Relaxed surfaces of HfSiSe (P-3m1)

Miller indices refer to the conventional cell with roughly a = 3.9 Å, c = 9.6 Å. A slab's termination, or an adsorbate's site, needn't be the most stable one. Unless it was free, the lattice is the bulk crystal's, which may come from another functional.

A (0001) slab (4 Hf, 4 Se and 4 Si atoms), relaxed in r2SCAN+rVV10:
12
Lattice="3.8442 0 0 -1.9221 3.3292 0 0 0 31.4274" pbc="T T F"
Se 1.922 1.11 7.486
Hf 0 0 9.042
Si 0 2.219 10.746
Si 1.922 1.11 10.947
Hf 0 0 12.648
Se 0 2.219 14.204
Se 1.922 1.11 17.223
Hf 0 0 18.78
Si 0 2.219 20.481
Si 1.922 1.11 20.681
Hf 0 0 22.385
Se 0 2.219 23.941

A (10-11) slab (10 Hf, 10 Se and 10 Si atoms), relaxed in r2SCAN+rVV10:
30
Lattice="3.8442 0 0 1.9221 10.2677 0 0 0 35.0231" pbc="T T F"
Se 3.844 6.083 7.726
Hf 1.922 6.471 9.339
Si 3.844 8.265 10.599
Se 1.922 4.312 10.717
Si 1.922 7.776 11.781
Hf 3.844 5.43 12.308
Hf 3.844 8.649 13.575
Se 3.844 3.148 13.75
Si 1.922 6.644 13.771
Si 3.844 6.377 14.929
Se 1.922 9.906 14.99
Hf 1.922 4.28 15.296
Hf 1.922 7.668 16.509
Se 1.922 2.092 16.935
Si 3.844 5.48 16.955
Si 1.922 5.34 18.068
Se 3.844 8.729 18.088
Hf 3.844 3.153 18.514
Hf 3.844 6.541 19.727
Se 3.844 0.915 20.033
Si 1.922 4.443 20.095
Si 3.844 4.176 21.252
Se 1.922 7.673 21.273
Hf 1.922 2.172 21.448
Hf 1.922 5.391 22.715
Si 3.844 3.045 23.242
Se 3.844 6.508 24.306
Si 1.922 2.556 24.424
Hf 3.844 4.35 25.684
Se 1.922 4.738 27.297

A (10-10) slab (10 Hf, 10 Se and 10 Si atoms), relaxed in r2SCAN+rVV10:
30
Lattice="3.8442 0 0 0 9.713 0 0 0 33.8652" pbc="T T F"
Se 0 7.103 7.479
Hf 1.922 8.02 8.866
Si 0 0.409 9.468
Si 1.922 0.339 10.745
Se 1.922 6.439 10.88
Hf 0 8.017 12.02
Hf 0 1.758 12.145
Si 1.922 9.648 12.997
Se 1.922 3.416 13.065
Se 0 6.351 14.139
Si 0 0.07 14.177
Hf 1.922 1.811 15.248
Hf 1.922 7.924 15.217
Se 0 3.331 16.39
Si 0 9.597 16.385
Si 1.922 0.116 17.48
Se 1.922 6.382 17.475
Hf 0 1.789 18.648
Hf 0 7.902 18.617
Se 1.922 3.362 19.727
Si 1.922 9.643 19.688
Se 0 6.297 20.801
Si 0 0.065 20.868
Hf 1.922 7.955 21.72
Hf 1.922 1.696 21.845
Se 0 3.274 22.985
Si 0 9.374 23.12
Si 1.922 9.304 24.398
Hf 0 1.693 25
Se 1.922 2.61 26.386

A (01-11) slab (10 Hf, 10 Se and 10 Si atoms), relaxed in r2SCAN+rVV10:
30
Lattice="3.8442 0 0 -1.9221 10.2677 0 0 0 30.669" pbc="T T F"
Se 0 7.331 7.333
Si 1.922 0.592 8.162
Hf 1.922 8.686 8.31
Si 0 0.979 9.381
Hf 1.922 2.786 10.232
Se 0 4.662 10.547
Se 1.922 7.886 10.734
Hf 0 9.753 11.263
Si 0 1.349 11.64
Si 1.922 1.864 12.709
Hf 0 3.858 13.139
Se 1.922 5.666 13.727
Se 0 8.873 13.806
Hf 0 0.445 14.302
Si 1.922 2.409 14.856
Si 0 2.988 15.813
Hf 1.922 4.952 16.367
Se 0 6.792 16.863
Se 1.922 9.999 16.942
Hf 1.922 1.539 17.53
Si 0 3.533 17.96
Si 1.922 4.048 19.029
Hf 0 5.912 19.406
Se 1.922 7.779 19.935
Se 1.922 0.735 20.122
Hf 0 2.611 20.437
Si 1.922 4.418 21.288
Hf 1.922 6.979 22.359
Si 0 4.805 22.507
Se 0 8.334 23.336

A (01-12) slab (10 Hf, 10 Se and 10 Si atoms), relaxed in r2SCAN+rVV10:
30
Lattice="3.8442 0 0 0 11.776 0 0 0 26.7762" pbc="T T F"
Si 0 10.61 7.062
Se 0 6.982 7.238
Hf 1.922 8.557 7.794
Si 1.922 11.324 8.123
Se 1.922 3.417 8.243
Hf 0 1.522 8.453
Si 1.922 0.522 10.197
Se 1.922 8.461 10.344
Hf 0 10.4 10.34
Hf 1.922 3.352 10.957
Se 0 5.251 11.029
Si 0 1.311 11.086
Hf 1.922 0.38 13.006
Si 0 2.418 13.005
Se 0 10.252 13.026
Si 1.922 3.229 13.771
Hf 0 5.267 13.77
Se 1.922 7.171 13.751
Se 1.922 0.396 15.747
Si 1.922 4.336 15.69
Hf 0 2.295 15.819
Hf 1.922 7.023 16.437
Se 0 8.963 16.432
Si 0 5.125 16.579
Hf 1.922 4.125 18.323
Se 0 2.23 18.533
Si 0 6.099 18.653
Hf 0 8.866 18.982
Se 1.922 10.441 19.538
Si 1.922 6.813 19.715

A (01-13) slab (10 Hf, 10 Se and 10 Si atoms), relaxed in r2SCAN+rVV10:
30
Lattice="3.8442 0 0 -1.9221 13.9317 0 0 0 25.2293" pbc="T T F"
Si 1.922 7.564 7.211
Se 0 12.257 7.462
Se 1.922 4.034 8.094
Si 0 8.449 8.138
Hf 1.922 10.446 8.054
Hf 0 5.682 8.334
Se 0 0.706 9.809
Si 0 9.827 9.967
Hf 0 12.761 10.131
Hf 1.922 7.999 10.489
Si 1.922 10.785 10.674
Se 0 6.095 10.854
Se 1.922 3.148 12.075
Si 1.922 12.26 12.325
Hf 0 1.286 12.484
Hf 0 10.259 12.745
Si 0 13.216 12.904
Se 1.922 8.397 13.154
Se 0 5.45 14.375
Si 1.922 0.76 14.555
Hf 1.922 3.546 14.74
Hf 1.922 12.716 15.098
Si 0 1.718 15.263
Se 0 10.839 15.421
Hf 0 5.863 16.895
Si 0 3.096 17.091
Se 1.922 7.511 17.135
Hf 1.922 1.099 17.175
Se 1.922 13.22 17.767
Si 1.922 3.981 18.019
